Relaxed structures: I4/mmm Ca4Bi2O(001) on P41212 SiO2(001)

1 cell of Ca4Bi2O(001) on 1 of SiO2(001), with [100] along [100]; the film is strained by +4.9% and +4.9% in the plane and −2.3% along its normal. The learned potential PET-MAD placed the film on the substrate, for up to three pairs of terminations. DFT then relaxed up to 6 Å on each side of the interface, with the rest of the substrate held and the rest of the film rigid, and the same atoms of each slab alone.

The interface (6 Bi, 12 Ca, 25 O and 11 Si atoms), relaxed in r2SCAN+rVV10:
54
Lattice="4.9536 0 0 0 4.9536 0 0 0 53.76" pbc="T T F"
O 3.043 1.301 6.515
Si 1.907 0.943 7.441
O 1.261 4.457 7.741
O 1.221 1.936 8.513
Si 1.504 3.454 8.988
O 3.039 3.633 9.46
O 0.56 3.786 10.248
Si 3.986 3.989 10.716
O 3.769 0.571 11.159
O 3.651 3.046 11.98
Si 3.441 1.513 12.43
O 1.908 1.302 12.88
O 4.385 1.174 13.694
Si 0.964 0.964 14.144
O 1.174 4.385 14.594
O 1.302 1.908 15.408
Si 1.513 3.441 15.858
O 3.046 3.651 16.308
O 0.569 3.779 17.122
Si 3.989 3.989 17.571
O 3.779 0.569 18.021
O 3.651 3.046 18.835
Si 3.441 1.513 19.285
O 1.9 1.305 19.718
O 4.378 1.175 20.553
Si 0.96 0.938 20.977
O 1.171 4.344 21.383
O 1.337 1.861 22.254
Si 1.536 3.417 22.647
O 3.049 3.673 23.115
O 0.564 3.774 23.924
O 4.181 1.508 24.309
Si 4.01 3.079 24.313
Ca 0.918 0.683 25.401
Bi 3.326 3.731 26.732
Ca 3.35 1.214 28.899
Ca 0.857 3.656 28.911
O 0.873 1.196 29.131
Bi 3.343 3.674 31.088
Ca 0.865 1.196 31.42
Ca 3.343 3.674 34.313
Bi 0.866 1.197 34.643
Ca 3.344 1.197 36.885
Ca 0.865 3.673 36.888
O 3.343 3.673 36.886
Bi 0.866 1.197 39.129
Ca 3.342 3.673 39.461
Ca 0.866 1.197 42.354
Bi 3.343 3.674 42.684
Ca 3.34 1.196 44.92
Ca 0.864 3.676 44.918
O 0.865 1.192 44.956
Bi 3.335 3.673 47.215
Ca 0.864 1.198 47.336

The strained slab of I4/mmm Ca4Bi2O(001) alone (6 Bi, 12 Ca and 3 O atoms), relaxed in r2SCAN+rVV10:
21
Lattice="4.9536 0 0 0 4.9536 0 0 0 34.56" pbc="T T F"
Ca 0.82 1.397 6.823
Bi 3.286 3.875 6.949
O 0.816 1.395 9.202
Ca 3.293 1.404 9.247
Ca 0.816 3.879 9.247
Bi 3.295 3.874 11.489
Ca 0.818 1.396 11.821
Ca 3.295 3.873 14.714
Bi 0.819 1.397 15.044
Ca 3.296 1.397 17.286
Ca 0.817 3.873 17.289
O 3.295 3.873 17.287
Bi 0.818 1.397 19.53
Ca 3.294 3.873 19.862
Ca 0.818 1.397 22.755
Bi 3.295 3.874 23.085
Ca 3.292 1.396 25.32
Ca 0.816 3.876 25.319
O 0.817 1.392 25.357
Bi 3.288 3.873 27.616
Ca 0.816 1.398 27.737

The interface (6 Bi, 12 Ca, 25 O and 11 Si atoms), relaxed in r2SCAN+rVV10:
54
Lattice="4.9536 0 0 0 4.9536 0 0 0 53.76" pbc="T T F"
O 4.165 1.311 6.647
Si 0.475 0.944 7.392
O 1.103 4.433 7.559
O 1.343 1.916 8.327
Si 1.529 3.457 8.777
O 3.064 3.668 9.214
O 0.587 3.775 10.056
Si 4 3.99 10.49
O 3.791 0.576 10.928
O 3.651 3.046 11.747
Si 3.441 1.513 12.197
O 1.908 1.302 12.647
O 4.385 1.174 13.461
Si 0.964 0.964 13.911
O 1.174 4.385 14.361
O 1.302 1.908 15.175
Si 1.513 3.441 15.625
O 3.046 3.651 16.075
O 0.569 3.779 16.889
Si 3.989 3.989 17.339
O 3.779 0.569 17.789
O 3.651 3.046 18.603
Si 3.441 1.513 19.053
O 1.909 1.228 19.475
O 4.393 1.233 20.326
Si 0.966 0.955 20.759
O 1.046 4.37 21.247
O 1.472 1.889 21.972
Si 1.536 3.422 22.452
O 3.038 3.794 22.878
O 0.56 3.534 23.769
O 4.353 0.939 23.987
Si 4.056 4.348 24.023
Ca 0.738 1.774 25.438
Bi 3.248 3.867 26.473
Ca 3.282 1.435 28.653
Ca 0.791 3.942 28.66
O 0.81 1.448 28.844
Bi 3.28 3.926 30.838
Ca 0.802 1.448 31.17
Ca 3.28 3.925 34.063
Bi 0.803 1.448 34.393
Ca 3.281 1.449 36.635
Ca 0.802 3.924 36.638
O 3.28 3.925 36.636
Bi 0.803 1.449 38.879
Ca 3.279 3.925 39.211
Ca 0.803 1.448 42.104
Bi 3.28 3.925 42.434
O 0.802 1.444 44.705
Ca 3.277 1.448 44.669
Ca 0.801 3.928 44.668
Bi 3.272 3.925 46.964
Ca 0.801 1.449 47.086
